Relaxed structures from a DFT study of Si on Al's site at the intrinsic stacking fault on (111) in AlN (F-43m)

They can include metastable forms, forms that only their symmetry keeps from distorting, and reference structures, such as a clean host or a free molecule. Many lattices were held, and may come from another functional. Learned potentials proposed many of the starting structures, and made any amorphous part.

A periodic cell with the fault and a point defect at one site (131 Al, 132 N and 1 Si atoms, charge +1), relaxed in r2SCAN:
264
Lattice="9.2651 -5.3492 0 0 10.6984 0 0 0 27.6933" pbc="T T T"
Al 4.633 -2.675 0.016
Al 7.721 -2.675 0.016
Al 0 -0.001 0.017
Al 3.089 0 0.017
Al 6.177 -0.001 0.017
Al 1.544 2.674 0.017
Al 4.633 2.674 0.017
Al 7.721 2.674 0.016
Al 0 5.349 0.016
Al 3.089 5.349 0.017
Al 6.177 5.349 0.016
Al 1.545 8.024 0.016
N 4.632 -2.675 1.916
N 7.721 -2.675 1.916
N -0.001 -0.001 1.918
N 3.088 0 1.918
N 6.177 -0.001 1.918
N 1.544 2.674 1.918
N 4.633 2.674 1.918
N 7.721 2.674 1.916
N 0 5.348 1.916
N 3.088 5.35 1.918
N 6.177 5.349 1.916
N 1.544 8.024 1.916
Al 6.177 -3.566 2.533
Al 4.633 -0.893 2.536
Al 7.722 -0.893 2.536
Al -0.001 1.783 2.536
Al 3.089 1.783 2.536
Al 6.178 1.783 2.536
Al 1.544 4.458 2.536
Al 4.633 4.458 2.536
Al 7.72 4.457 2.536
Al 0 7.132 2.533
Al 3.088 7.133 2.536
Al 1.544 9.806 2.535
N 6.177 -3.566 4.435
N 4.633 -0.892 4.44
N 7.724 -0.894 4.44
N -0.001 1.782 4.44
N 3.088 1.783 4.441
N 6.177 1.782 4.44
N 1.544 4.458 4.44
N 4.632 4.458 4.44
N 7.717 4.455 4.44
N 0 7.132 4.435
N 3.088 7.136 4.44
N 1.543 9.806 4.439
Al 3.088 -1.78 5.057
Al 6.179 -1.785 5.053
Al 1.542 0.89 5.05
Al 4.635 0.89 5.05
Al 7.723 0.89 5.052
Al 0.003 3.564 5.057
Al 3.088 3.568 5.05
Al 6.174 3.564 5.057
Al 9.263 3.564 5.053
Al 1.544 6.243 5.053
Al 4.633 6.243 5.052
Al 7.718 6.239 5.053
N 3.088 -1.769 6.971
N 6.182 -1.785 6.955
N 1.542 0.89 6.959
N 4.635 0.89 6.959
N 7.725 0.887 6.955
N 0.013 3.558 6.971
N 3.088 3.568 6.959
N 6.164 3.558 6.971
N 9.26 3.564 6.955
N 1.545 6.246 6.955
N 4.631 6.246 6.955
N 7.717 6.237 6.955
Al 4.636 -2.67 7.572
Al 7.724 -2.68 7.572
Al 3.088 0.014 7.561
Al 6.184 -0.005 7.57
Al 1.557 2.667 7.562
Al 4.62 2.667 7.561
Al 7.718 2.669 7.572
Al 0.006 5.349 7.572
Al 6.171 5.349 7.572
Al 9.257 5.344 7.57
Al 3.088 5.358 7.569
Al 1.541 8.028 7.572
N 4.628 -2.657 9.471
N 7.738 -2.68 9.471
N 6.179 -0.001 9.469
N 3.088 0.105 9.509
N 1.635 2.622 9.509
N 4.541 2.622 9.509
N 7.703 2.669 9.471
N 0.013 5.336 9.471
N 6.164 5.336 9.471
N 9.263 5.348 9.469
N 3.088 5.351 9.469
N 1.548 8.041 9.471
Al 6.177 -3.566 10.098
Al 9.263 -3.584 10.11
Al 4.649 -0.886 10.11
Al 7.727 -0.896 10.1
Si 3.089 1.782 10.099
Al 6.179 1.766 10.11
Al 1.558 4.468 10.11
Al 4.619 4.468 10.11
Al 7.715 4.454 10.1
Al 0 7.132 10.098
Al 3.088 7.139 10.1
Al 1.528 9.813 10.11
N 3.089 1.783 11.875
N 6.177 -3.566 11.986
N 1.548 -0.891 11.989
N 4.629 -0.891 11.989
N 7.719 -0.891 11.988
N 0.003 1.785 11.989
N 6.174 1.785 11.989
N 1.544 4.454 11.989
N 4.634 4.454 11.989
N 7.723 4.459 11.988
N 0 7.132 11.986
N 3.088 7.129 11.988
Al 6.179 -1.786 12.626
Al 9.26 -1.78 12.627
Al 1.531 0.884 12.614
Al 4.646 0.883 12.614
Al 7.724 0.891 12.626
Al 3.089 3.581 12.614
Al 6.182 3.569 12.627
Al 9.264 3.564 12.626
Al 1.543 6.243 12.626
Al 4.634 6.243 12.626
Al 7.718 6.24 12.626
Al 3.088 8.909 12.627
N 7.723 -4.457 14.501
N 6.175 -1.782 14.501
N 1.554 0.897 14.483
N 4.623 0.897 14.483
N 7.719 0.892 14.501
N -0.001 3.566 14.501
N 3.089 3.554 14.483
N 6.178 3.566 14.501
N 1.545 6.238 14.501
N 4.632 6.238 14.501
N 0.002 8.916 14.501
N 3.089 8.914 14.5
Al 6.177 -3.566 15.13
Al 1.546 -0.891 15.126
Al 4.631 -0.891 15.126
Al 7.72 -0.891 15.13
Al 0.002 1.784 15.126
Al 3.089 1.783 15.136
Al 6.175 1.784 15.126
Al 1.544 4.455 15.126
Al 4.633 4.455 15.126
Al 7.722 4.458 15.13
Al 0 7.132 15.13
Al 3.089 7.131 15.13
N 6.177 -3.566 17.006
N 1.544 -0.889 17.003
N 4.633 -0.889 17.003
N 7.722 -0.892 17.006
N 0.003 1.782 17.003
N 3.089 1.783 17.007
N 6.174 1.782 17.002
N 1.547 4.456 17.003
N 4.63 4.456 17.003
N 7.721 4.457 17.006
N 0 7.132 17.006
N 3.089 7.133 17.006
Al 7.722 -4.458 17.631
Al 3.089 -1.782 17.63
Al 6.177 -1.783 17.631
Al 1.544 0.891 17.634
Al 4.633 0.891 17.634
Al 7.721 0.891 17.631
Al 0.001 3.565 17.63
Al 3.089 3.566 17.635
Al 6.176 3.565 17.63
Al 1.545 6.24 17.631
Al 4.632 6.24 17.631
Al 0 8.916 17.631
N 7.722 -4.458 19.519
N 3.088 -1.783 19.518
N 6.176 -1.783 19.519
N 1.545 0.891 19.521
N 4.633 0.891 19.521
N 7.721 0.892 19.519
N 0.001 3.566 19.518
N 3.089 3.566 19.521
N 6.176 3.566 19.518
N 1.544 6.24 19.519
N 4.633 6.24 19.519
N 0.001 8.916 19.519
Al 4.633 -2.675 20.151
Al 7.721 -2.675 20.151
Al 0 0 20.153
Al 3.089 0 20.153
Al 6.177 0 20.152
Al 1.544 2.675 20.153
Al 4.633 2.675 20.153
Al 7.721 2.675 20.151
Al 0 5.349 20.151
Al 3.089 5.349 20.153
Al 6.177 5.349 20.151
Al 1.544 8.023 20.151
N 4.633 -2.675 22.042
N 7.721 -2.675 22.042
N 0 0 22.043
N 3.089 0 22.044
N 6.177 0 22.043
N 1.544 2.674 22.044
N 4.633 2.675 22.044
N 7.721 2.675 22.042
N 0 5.349 22.043
N 3.089 5.349 22.043
N 6.177 5.349 22.043
N 1.544 8.024 22.042
Al 6.177 -3.566 22.672
Al 1.544 -0.892 22.673
Al 4.633 -0.892 22.673
Al 7.721 -0.892 22.672
Al 0 1.783 22.673
Al 3.089 1.783 22.673
Al 6.177 1.783 22.673
Al 1.544 4.458 22.673
Al 4.633 4.458 22.673
Al 7.721 4.457 22.672
Al 0 7.132 22.672
Al 3.089 7.132 22.672
N 6.177 -3.566 24.566
N 1.544 -0.892 24.567
N 4.633 -0.892 24.566
N 7.721 -0.892 24.566
N 0 1.783 24.567
N 3.089 1.783 24.567
N 6.177 1.783 24.566
N 1.545 4.457 24.567
N 4.633 4.457 24.567
N 7.721 4.457 24.566
N 0 7.132 24.566
N 3.089 7.132 24.566
Al 7.721 -4.458 25.191
Al 3.089 -1.783 25.192
Al 6.177 -1.783 25.191
Al 1.544 0.891 25.192
Al 4.633 0.891 25.192
Al 7.721 0.891 25.191
Al 0 3.566 25.192
Al 3.089 3.566 25.192
Al 6.177 3.566 25.192
Al 1.544 6.241 25.191
Al 4.633 6.241 25.191
Al 0 8.915 25.191
N 7.721 -4.458 27.088
N 3.089 -1.783 27.088
N 6.177 -1.783 27.088
N 1.544 0.891 27.089
N 4.633 0.891 27.089
N 7.721 0.891 27.088
N 0.001 3.566 27.088
N 3.089 3.566 27.089
N 6.177 3.566 27.088
N 1.545 6.24 27.088
N 4.633 6.24 27.088
N 0 8.915 27.088

A periodic cell with the fault and a point defect at one site (131 Al, 132 N and 1 Si atoms, charge +1), relaxed in r2SCAN:
264
Lattice="9.2651 -5.3492 0 0 10.6984 0 0 0 27.6933" pbc="T T T"
Al 4.635 -2.669 0.01
Al 7.724 -2.68 0.01
Al 3.088 0.015 0
Al 6.184 -0.004 0.008
Al 1.557 2.667 0
Al 4.619 2.667 -0.001
Al 7.718 2.67 0.01
Al 0.006 5.35 0.01
Al 6.171 5.35 0.01
Al 9.257 5.345 0.008
Al 3.088 5.358 0.008
Al 1.541 8.029 0.01
N 4.628 -2.657 1.91
N 7.738 -2.68 1.91
N 6.179 -0.001 1.908
N 3.088 0.105 1.948
N 1.636 2.622 1.948
N 4.541 2.622 1.948
N 7.703 2.669 1.91
N 0.013 5.337 1.91
N 6.164 5.336 1.91
N 9.263 5.348 1.908
N 3.088 5.351 1.908
N 1.549 8.041 1.91
Al 6.177 -3.566 2.536
Al 9.263 -3.583 2.548
Al 4.648 -0.885 2.548
Al 7.727 -0.895 2.539
Si 3.088 1.783 2.538
Al 6.179 1.766 2.548
Al 1.558 4.468 2.548
Al 4.619 4.468 2.548
Al 7.715 4.454 2.539
Al 0 7.132 2.536
Al 3.088 7.139 2.539
Al 1.529 9.813 2.548
N 3.089 1.783 4.317
N 6.177 -3.567 4.424
N 1.548 -0.891 4.427
N 4.629 -0.891 4.427
N 7.719 -0.891 4.427
N 0.003 1.786 4.427
N 6.174 1.786 4.427
N 1.543 4.453 4.427
N 4.634 4.453 4.427
N 7.724 4.459 4.427
N 0 7.132 4.424
N 3.089 7.129 4.427
Al 6.178 -1.786 5.064
Al 9.26 -1.78 5.066
Al 1.53 0.883 5.052
Al 4.647 0.883 5.052
Al 7.724 0.891 5.064
Al 3.089 3.582 5.052
Al 6.183 3.569 5.066
Al 1.543 6.242 5.064
Al 4.635 6.242 5.064
Al 7.719 6.241 5.064
Al -0.001 8.912 5.064
Al 3.089 8.908 5.066
N 7.724 -4.456 6.947
N 6.174 -1.783 6.947
N 9.264 -1.783 6.948
N 1.554 0.896 6.929
N 4.624 0.896 6.929
N 7.719 0.893 6.947
N 3.089 3.554 6.929
N 6.179 3.566 6.948
N 1.544 6.237 6.947
N 4.634 6.237 6.947
N 0.004 8.915 6.947
N 3.089 8.912 6.948
Al 7.719 -2.674 7.586
Al 0.003 0.001 7.58
Al 3.089 -0.004 7.581
Al 6.174 0.001 7.58
Al 9.263 0 7.586
Al 1.542 2.675 7.581
Al 4.635 2.675 7.581
Al 7.724 2.675 7.586
Al 3.089 5.345 7.58
Al 6.18 5.349 7.586
Al 1.545 8.02 7.586
Al 4.633 8.02 7.586
N 7.72 -2.675 9.471
N 0.004 0.001 9.465
N 3.089 0 9.465
N 6.174 0.001 9.465
N 1.545 2.673 9.465
N 4.633 2.673 9.465
N 7.722 2.675 9.471
N -0.001 5.349 9.471
N 3.089 5.344 9.465
N 6.179 5.349 9.471
N 1.545 8.021 9.471
N 4.633 8.021 9.471
Al 6.177 -3.567 10.108
Al 1.546 -0.893 10.105
Al 4.632 -0.893 10.105
Al 7.719 -0.891 10.105
Al 0.001 1.783 10.105
Al 3.089 1.782 10.104
Al 6.177 1.783 10.105
Al 1.544 4.456 10.105
Al 4.634 4.456 10.105
Al 7.724 4.458 10.105
Al 0.001 7.131 10.108
Al 3.089 7.129 10.105
N 6.177 -3.567 11.995
N 1.545 -0.892 11.993
N 4.633 -0.892 11.993
N 7.72 -0.892 11.993
N 0.001 1.783 11.993
N 3.089 1.782 11.991
N 6.177 1.782 11.993
N 1.545 4.456 11.993
N 4.633 4.456 11.993
N 7.723 4.457 11.993
N 0.001 7.131 11.995
N 3.089 7.13 11.993
Al 7.722 -4.458 12.627
Al 6.177 -1.784 12.627
Al 1.545 0.891 12.626
Al 4.633 0.891 12.626
Al 7.721 0.891 12.627
Al 0 3.566 12.626
Al 3.089 3.565 12.626
Al 6.178 3.566 12.626
Al 1.545 6.239 12.627
Al 4.633 6.239 12.627
Al 0.001 8.915 12.627
Al 3.089 8.914 12.626
N 7.722 -4.458 14.508
N 3.089 -1.784 14.507
N 6.177 -1.784 14.508
N 1.545 0.891 14.507
N 4.633 0.891 14.507
N 7.721 0.891 14.508
N 0 3.566 14.507
N 3.089 3.565 14.507
N 6.177 3.566 14.507
N 1.545 6.24 14.508
N 4.633 6.24 14.508
N 0.001 8.915 14.508
Al 6.177 -3.567 15.127
Al 1.545 -0.892 15.127
Al 4.633 -0.892 15.127
Al 7.721 -0.892 15.128
Al 0.001 1.783 15.127
Al 3.089 1.782 15.128
Al 6.177 1.783 15.127
Al 1.545 4.457 15.127
Al 4.633 4.457 15.127
Al 7.721 4.457 15.127
Al 0 7.132 15.127
Al 3.089 7.131 15.127
N 6.177 -3.566 17.012
N 1.545 -0.892 17.012
N 4.633 -0.892 17.012
N 7.721 -0.892 17.012
N 0 1.783 17.012
N 3.089 1.783 17.012
N 6.177 1.783 17.012
N 1.545 4.457 17.012
N 4.633 4.457 17.012
N 7.721 4.457 17.012
N 0 7.132 17.012
N 3.089 7.132 17.012
Al 7.721 -4.458 17.627
Al 3.089 -1.783 17.627
Al 6.177 -1.783 17.627
Al 1.544 0.891 17.628
Al 4.633 0.891 17.628
Al 7.721 0.891 17.627
Al 0 3.566 17.627
Al 3.089 3.566 17.628
Al 6.177 3.566 17.627
Al 1.544 6.24 17.627
Al 4.633 6.24 17.627
Al 0 8.915 17.627
N 7.721 -4.458 19.525
N 3.088 -1.783 19.525
N 6.177 -1.783 19.525
N 1.544 0.892 19.526
N 4.633 0.892 19.526
N 7.721 0.892 19.525
N 0 3.566 19.525
N 3.088 3.566 19.526
N 6.176 3.566 19.525
N 1.544 6.241 19.525
N 4.632 6.241 19.525
N 0 8.916 19.525
Al 4.632 -2.674 20.146
Al 7.721 -2.674 20.146
Al 0 0 20.147
Al 3.088 0 20.147
Al 6.177 0 20.147
Al 1.544 2.675 20.147
Al 4.633 2.675 20.147
Al 7.721 2.675 20.146
Al 0 5.349 20.146
Al 3.088 5.35 20.147
Al 6.177 5.349 20.146
Al 1.544 8.024 20.146
N 9.264 -5.349 22.049
N 4.632 -2.674 22.047
N 7.721 -2.674 22.047
N 3.088 0 22.048
N 6.177 0 22.049
N 1.544 2.675 22.048
N 4.632 2.675 22.049
N 7.72 2.675 22.047
N 0 5.349 22.047
N 6.176 5.349 22.047
N 3.088 5.351 22.049
N 1.544 8.025 22.047
Al 6.176 -3.566 22.664
Al 1.544 -0.892 22.666
Al 4.633 -0.892 22.666
Al 7.722 -0.892 22.667
Al -0.001 1.784 22.666
Al 3.088 1.784 22.666
Al 6.177 1.784 22.666
Al 1.544 4.459 22.666
Al 4.633 4.459 22.666
Al 7.719 4.457 22.667
Al 0 7.133 22.664
Al 3.088 7.134 22.667
N 6.176 -3.566 24.566
N 9.264 -3.566 24.571
N 1.543 -0.891 24.571
N 4.633 -0.891 24.571
N 7.725 -0.893 24.571
N 3.088 1.784 24.572
N 6.177 1.783 24.571
N 1.544 4.459 24.571
N 4.632 4.459 24.571
N 7.717 4.456 24.571
N 0 7.133 24.566
N 3.088 7.137 24.571
Al 3.088 -1.779 25.188
Al 6.179 -1.784 25.183
Al 1.542 0.891 25.181
Al 4.634 0.891 25.181
Al 7.723 0.891 25.183
Al 0.003 3.565 25.188
Al 3.088 3.569 25.181
Al 6.173 3.565 25.188
Al 9.262 3.565 25.183
Al 1.544 6.244 25.183
Al 4.632 6.244 25.183
Al 7.718 6.24 25.183
N 3.088 -1.768 27.102
N 6.182 -1.785 27.086
N 1.542 0.89 27.09
N 4.635 0.89 27.09
N 7.725 0.888 27.086
N 0.013 3.559 27.102
N 3.088 3.569 27.09
N 6.163 3.559 27.102
N 9.259 3.565 27.086
N 1.545 6.247 27.086
N 4.631 6.247 27.086
N 7.716 6.237 27.086

A periodic cell with the fault and a point defect at one site (131 Al, 132 N and 1 Si atoms, charge +1), relaxed in r2SCAN:
264
Lattice="9.2651 -5.3492 0 0 10.6984 0 0 0 27.6933" pbc="T T T"
Al 4.639 -2.678 0.017
Al 7.735 -2.664 0.026
Si 0.001 0 0.016
Al 3.091 -0.016 0.026
Al 6.177 0 0.015
Al 1.531 2.686 0.026
Al 4.627 2.671 0.017
Al 7.706 2.681 0.026
Al 3.089 5.349 0.015
Al 6.175 5.333 0.026
Al 0.001 5.357 0.017
Al 1.56 8.03 0.026
N 0 0 1.795
N 4.63 -2.673 1.906
N 7.72 -2.678 1.905
N 3.086 0.004 1.905
N 6.177 0 1.903
N 1.546 2.671 1.905
N 4.636 2.676 1.906
N 7.725 2.676 1.905
N 0 5.346 1.906
N 3.089 5.349 1.904
N 6.18 5.353 1.905
N 1.54 8.025 1.905
Al 6.171 -3.562 2.545
Al 1.559 -0.9 2.529
Al 4.635 -0.891 2.543
Al 7.719 -0.889 2.543
Al 0 1.8 2.529
Al 3.094 1.787 2.545
Al 6.176 1.781 2.543
Al 7.707 4.45 2.529
Al 1.546 4.46 2.543
Al 4.63 4.458 2.543
Al 0 7.126 2.545
Al 3.09 7.13 2.543
N 6.175 -3.565 4.428
N 1.535 -0.886 4.407
N 4.63 -0.889 4.427
N 7.72 -0.895 4.427
N 0 1.772 4.407
N 3.091 1.785 4.428
N 6.18 1.784 4.427
N 1.545 4.455 4.427
N 4.635 4.46 4.427
N 7.731 4.463 4.407
N 0 7.13 4.428
N 3.085 7.133 4.427
Al 7.719 -4.456 5.06
Al 3.085 -1.781 5.059
Al 6.174 -1.782 5.066
Al 1.547 0.893 5.06
Al 4.635 0.894 5.066
Al 7.721 0.889 5.066
Al 0 3.563 5.06
Al 3.091 3.567 5.066
Al 6.18 3.568 5.06
Al 1.544 6.238 5.066
Al 4.63 6.243 5.066
Al 0 8.913 5.06
N 7.722 -4.458 6.944
N 3.085 -1.781 6.945
N 1.544 0.891 6.944
N 0 3.562 6.945
N 6.181 3.568 6.945
N 0 8.916 6.944
N 6.175 -1.783 6.951
N 4.634 0.893 6.951
N 7.722 0.89 6.951
N 3.09 3.567 6.951
N 1.544 6.239 6.951
N 4.632 6.242 6.951
Al 4.63 -2.673 7.584
Al 7.72 -2.675 7.583
Al 0 0 7.582
Al 3.089 0.001 7.583
Al 6.177 0 7.587
Al 1.546 2.674 7.583
Al 4.635 2.676 7.584
Al 7.722 2.674 7.583
Al 0 5.346 7.584
Al 3.089 5.349 7.587
Al 6.177 5.351 7.583
Al 1.543 8.023 7.583
N 4.631 -2.674 9.473
N 7.721 -2.675 9.472
N 0 0 9.471
N 3.088 0 9.472
N 6.177 0 9.475
N 1.545 2.674 9.472
N 4.634 2.675 9.473
N 7.722 2.675 9.472
N 0 5.347 9.473
N 3.089 5.349 9.475
N 6.177 5.35 9.472
N 1.544 8.024 9.472
Al 6.176 -3.566 10.105
Al 1.544 -0.891 10.105
Al 4.632 -0.891 10.106
Al 7.721 -0.892 10.106
Al 0 1.783 10.105
Al 3.089 1.784 10.105
Al 6.178 1.783 10.106
Al 1.545 4.457 10.106
Al 4.633 4.458 10.106
Al 7.721 4.458 10.105
Al 0 7.131 10.105
Al 3.088 7.132 10.106
N 6.177 -3.566 11.997
N 1.544 -0.891 11.996
N 4.633 -0.891 11.997
N 7.721 -0.892 11.997
N 0 1.783 11.996
N 3.089 1.783 11.997
N 6.177 1.783 11.997
N 1.545 4.457 11.997
N 4.633 4.458 11.997
N 7.721 4.458 11.996
N 0 7.132 11.997
N 3.088 7.132 11.997
Al 7.721 -4.458 12.626
Al 3.088 -1.783 12.626
Al 6.177 -1.783 12.626
Al 1.545 0.892 12.626
Al 4.633 0.892 12.626
Al 7.721 0.891 12.626
Al 0 3.566 12.626
Al 3.089 3.566 12.627
Al 6.177 3.566 12.627
Al 1.545 6.24 12.626
Al 4.633 6.241 12.626
Al 0 8.915 12.626
N 7.721 -4.458 14.51
N 3.089 -1.783 14.511
N 6.177 -1.783 14.511
N 1.545 0.892 14.51
N 4.633 0.892 14.511
N 7.721 0.892 14.511
N 0 3.566 14.511
N 3.089 3.566 14.511
N 6.177 3.566 14.511
N 1.545 6.241 14.511
N 4.633 6.241 14.511
N 0 8.915 14.51
Al 6.177 -3.566 15.126
Al 1.545 -0.892 15.126
Al 4.633 -0.891 15.126
Al 7.721 -0.892 15.126
Al 0 1.783 15.127
Al 3.089 1.783 15.126
Al 6.177 1.783 15.126
Al 1.545 4.458 15.126
Al 4.633 4.458 15.126
Al 7.721 4.458 15.127
Al 0 7.132 15.126
Al 3.089 7.132 15.126
N 6.178 -3.566 17.013
N 1.545 -0.892 17.014
N 4.633 -0.892 17.014
N 7.722 -0.892 17.014
N 0.001 1.783 17.014
N 3.089 1.783 17.013
N 6.178 1.783 17.014
N 1.545 4.458 17.014
N 4.633 4.457 17.014
N 7.722 4.457 17.014
N 0.001 7.132 17.013
N 3.089 7.132 17.014
Al 7.722 -4.458 17.625
Al 3.089 -1.783 17.626
Al 6.178 -1.783 17.625
Al 1.545 0.891 17.625
Al 4.633 0.891 17.625
Al 7.722 0.891 17.625
Al 0.001 3.566 17.626
Al 3.089 3.566 17.625
Al 6.177 3.566 17.626
Al 1.545 6.241 17.625
Al 4.634 6.241 17.625
Al 0.001 8.915 17.625
N 7.722 -4.458 19.526
N 3.09 -1.783 19.527
N 6.178 -1.783 19.525
N 1.545 0.892 19.526
N 4.633 0.891 19.525
N 7.722 0.892 19.525
N 0.001 3.567 19.527
N 3.089 3.566 19.525
N 6.177 3.566 19.527
N 1.545 6.241 19.525
N 4.634 6.241 19.525
N 0.001 8.915 19.526
Al 4.635 -2.675 20.144
Al 7.722 -2.674 20.144
Al 0.001 0 20.143
Al 3.09 0 20.144
Al 6.178 0 20.142
Al 1.546 2.675 20.144
Al 4.632 2.674 20.144
Al 7.722 2.674 20.144
Al 3.089 5.349 20.142
Al 6.177 5.349 20.144
Al 0.001 5.351 20.144
Al 1.545 8.023 20.144
N 4.637 -2.677 22.049
N 7.722 -2.673 22.048
N 0.001 0 22.049
N 3.09 0 22.048
N 6.178 0 22.044
N 1.545 2.676 22.049
N 4.63 2.673 22.049
N 7.721 2.674 22.049
N 3.089 5.349 22.044
N 6.177 5.349 22.049
N 0.001 5.354 22.049
N 1.546 8.023 22.048
Al 6.181 -3.568 22.667
Al 1.547 -0.893 22.659
Al 4.636 -0.893 22.662
Al 7.721 -0.888 22.662
Al 0.001 1.786 22.659
Al 3.086 1.781 22.667
Al 6.175 1.781 22.662
Al 1.545 4.461 22.662
Al 4.631 4.457 22.662
Al 7.72 4.457 22.659
Al 0.001 7.136 22.667
Al 3.092 7.131 22.662
N 6.19 -3.573 24.581
N 1.547 -0.893 24.569
N 4.637 -0.895 24.565
N 7.723 -0.886 24.565
N 0.001 1.786 24.569
N 3.076 1.776 24.582
N 6.172 1.782 24.565
N 1.544 4.463 24.565
N 4.629 4.454 24.565
N 7.719 4.457 24.569
N 0.001 7.147 24.581
N 3.094 7.131 24.565
Al 7.735 -4.465 25.171
Al 3.097 -1.787 25.18
Al 6.183 -1.782 25.183
Al 1.532 0.884 25.171
Al 4.631 0.887 25.183
Al 7.718 0.897 25.183
Al 0.001 3.575 25.18
Al 3.083 3.567 25.183
Al 6.17 3.562 25.18
Al 1.548 6.246 25.183
Al 4.636 6.236 25.183
Al 0.001 8.931 25.171
N 7.813 -4.51 27.119
N 3.091 -1.784 27.08
N 6.19 -1.795 27.082
N 1.453 0.839 27.119
N 4.616 0.887 27.082
N 7.726 0.909 27.082
N 0 3.569 27.08
N 3.076 3.554 27.082
N 6.175 3.565 27.08
N 4.65 6.236 27.082
N 1.541 6.258 27.082
N 0 9.021 27.119
